Relaxed structures: P63/mmc WSe2(0001) on I4/mmm Sr3Ti2O7(001)

5 cells of WSe2(0001) on 3 of Sr3Ti2O7(001), with [1-100] along [1-10]; the film is strained by +0.2% and −3.6% in the plane and +1.3% along its normal. The learned potential PET-MAD placed the film on the substrate, for up to three pairs of terminations. DFT then relaxed up to 6 Å on each side of the interface, with the rest of the substrate held and the rest of the film rigid, and the same atoms of each slab alone.

The interface (42 O, 40 Se, 18 Sr, 12 Ti and 20 W atoms), relaxed in r2SCAN+rVV10:
132
Lattice="3.896 3.896 0 -7.7921 3.896 0 0 0 57.6" pbc="T T F"
O -3.9 3.893 6.69
O -0.004 3.893 6.69
O 3.892 3.893 6.69
Sr -1.94 1.952 6.89
Sr -5.836 5.848 6.89
Sr -1.94 5.848 6.89
O -0.001 1.946 8.638
Ti -7.787 3.898 8.598
O -5.845 3.894 8.638
Ti -3.891 3.898 8.598
O -1.949 3.894 8.638
Ti 0.005 3.898 8.598
O 1.947 3.894 8.638
O -3.897 5.842 8.638
O -0.001 5.842 8.638
Sr -1.943 1.949 10.621
O -3.898 3.894 10.606
O -0.002 3.894 10.606
O 3.894 3.894 10.606
Sr -5.839 5.845 10.621
Sr -1.943 5.845 10.621
O -3.896 1.948 12.546
O 0 1.948 12.546
O -5.844 3.896 12.546
O -1.948 3.896 12.546
O 1.948 3.896 12.546
O -3.896 5.844 12.546
Ti 0 0 12.575
Ti -3.896 3.896 12.575
Ti 0 3.896 12.575
Sr -1.948 1.948 14.344
Sr 1.948 1.948 14.344
Sr -1.948 5.844 14.344
O 0 0 14.532
O -3.896 3.896 14.532
O 0 3.896 14.532
O -1.948 1.948 16.819
O 1.948 1.948 16.819
O -1.948 5.844 16.819
Sr 0 0 17.007
Sr -3.896 3.896 17.007
Sr 0 3.896 17.007
O -3.896 1.948 18.805
Ti -1.948 1.948 18.775
O 0 1.948 18.805
Ti 1.948 1.948 18.775
O -5.844 3.896 18.805
O -1.948 3.896 18.805
O 1.948 3.896 18.805
O -3.896 5.844 18.805
Ti -1.948 5.844 18.775
Sr -0.001 0 20.738
O -1.948 1.949 20.75
Sr -3.896 3.897 20.738
Sr -0.001 3.897 20.738
O -5.847 5.839 20.749
O -1.943 5.847 20.751
O 0.002 1.945 22.716
Ti 1.946 1.949 22.747
O -3.896 1.952 22.718
Ti -1.95 1.95 22.748
O -5.843 3.896 22.723
O -1.943 3.896 22.706
O 1.946 3.897 22.701
O -3.895 5.844 22.697
Ti -1.949 5.846 22.748
Sr -3.888 3.909 24.47
Sr 0.001 3.897 24.468
Sr 3.883 3.888 24.466
O -1.946 1.943 24.663
O 1.969 1.969 24.661
O -1.966 5.825 24.665
Se 0.822 1.141 27.629
Se -4.633 2.695 27.632
Se -1.514 3.473 27.629
Se 1.607 4.25 27.626
Se -3.857 5.817 27.626
W -0.987 1.666 29.315
W 2.13 2.445 29.315
W -6.44 3.226 29.315
W -3.32 4.009 29.317
W -0.202 4.785 29.317
Se 0.821 1.136 31.001
Se -4.63 2.697 30.999
Se -1.513 3.476 31
Se 1.602 4.253 31.002
Se -3.853 5.814 31.001
Se -2.874 2.103 34.398
Se 0.243 2.882 34.398
Se 3.36 3.661 34.398
Se -5.211 4.44 34.398
Se -2.095 5.22 34.398
W -1.064 1.574 36.085
W 2.052 2.353 36.085
W -3.402 3.912 36.085
W -0.285 4.691 36.085
W -2.623 7.028 36.085
Se -2.874 2.103 37.773
Se 0.243 2.883 37.773
Se 3.359 3.662 37.773
Se -5.212 4.441 37.773
Se -2.095 5.22 37.773
Se -1.064 1.57 41.019
Se 2.053 2.349 41.019
Se -3.402 3.908 41.019
Se -0.285 4.687 41.019
Se -2.623 7.025 41.019
W -2.873 2.1 42.705
W 0.244 2.879 42.705
W 3.361 3.658 42.705
W -5.211 4.438 42.705
W -2.094 5.217 42.705
Se -1.063 1.57 44.392
Se 2.054 2.349 44.392
Se -3.4 3.908 44.392
Se -0.283 4.687 44.392
Se -2.621 7.025 44.392
Se -2.88 2.096 47.72
Se 0.237 2.876 47.72
Se 3.354 3.655 47.72
Se -5.218 4.434 47.72
Se -2.101 5.213 47.72
W -1.072 1.567 49.402
W 2.045 2.346 49.402
W -3.41 3.905 49.402
W -0.293 4.684 49.402
W -2.63 7.022 49.402
Se -2.879 2.096 51.087
Se 0.238 2.875 51.087
Se 3.354 3.654 51.087
Se -5.217 4.433 51.087
Se -2.1 5.212 51.087

The strained slab of P63/mmc WSe2(0001) alone (40 Se and 20 W atoms), relaxed in r2SCAN+rVV10:
60
Lattice="3.896 3.896 0 -7.7921 3.896 0 0 0 38.4" pbc="T T F"
Se 0.816 1.127 7.501
Se -4.638 2.686 7.501
Se -1.521 3.465 7.501
Se 1.595 4.244 7.501
Se -3.859 5.803 7.501
W -0.991 1.658 9.185
W 2.126 2.437 9.185
W -3.328 3.996 9.185
W -0.211 4.775 9.185
W -2.549 7.112 9.185
Se 0.817 1.128 10.868
Se -4.638 2.686 10.868
Se -1.521 3.465 10.868
Se 1.596 4.245 10.868
Se -3.859 5.803 10.868
Se -2.842 2.137 14.148
Se 0.275 2.917 14.148
Se 3.392 3.696 14.148
Se -5.179 4.475 14.148
Se -2.063 5.254 14.148
W -1.032 1.608 15.835
W 2.084 2.388 15.835
W -3.37 3.946 15.835
W -0.253 4.725 15.835
W -2.591 7.063 15.835
Se -2.842 2.138 17.523
Se 0.275 2.917 17.523
Se 3.391 3.696 17.523
Se -5.18 4.476 17.523
Se -2.063 5.255 17.523
Se -1.032 1.605 20.769
Se 2.085 2.384 20.769
Se -3.37 3.942 20.769
Se -0.253 4.722 20.769
Se -2.591 7.059 20.769
W -2.841 2.135 22.455
W 0.276 2.914 22.455
W 3.392 3.693 22.455
W -5.179 4.472 22.455
W -2.062 5.251 22.455
Se -1.031 1.605 24.142
Se 2.086 2.384 24.142
Se -3.368 3.942 24.142
Se -0.252 4.722 24.142
Se -2.589 7.059 24.142
Se -2.848 2.131 27.47
Se 0.269 2.91 27.47
Se 3.386 3.689 27.47
Se -5.186 4.469 27.47
Se -2.069 5.248 27.47
W -1.04 1.602 29.152
W 2.077 2.381 29.152
W -3.378 3.939 29.152
W -0.261 4.718 29.152
W -2.598 7.056 29.152
Se -2.847 2.13 30.837
Se 0.27 2.909 30.837
Se 3.386 3.689 30.837
Se -5.185 4.468 30.837
Se -2.068 5.247 30.837
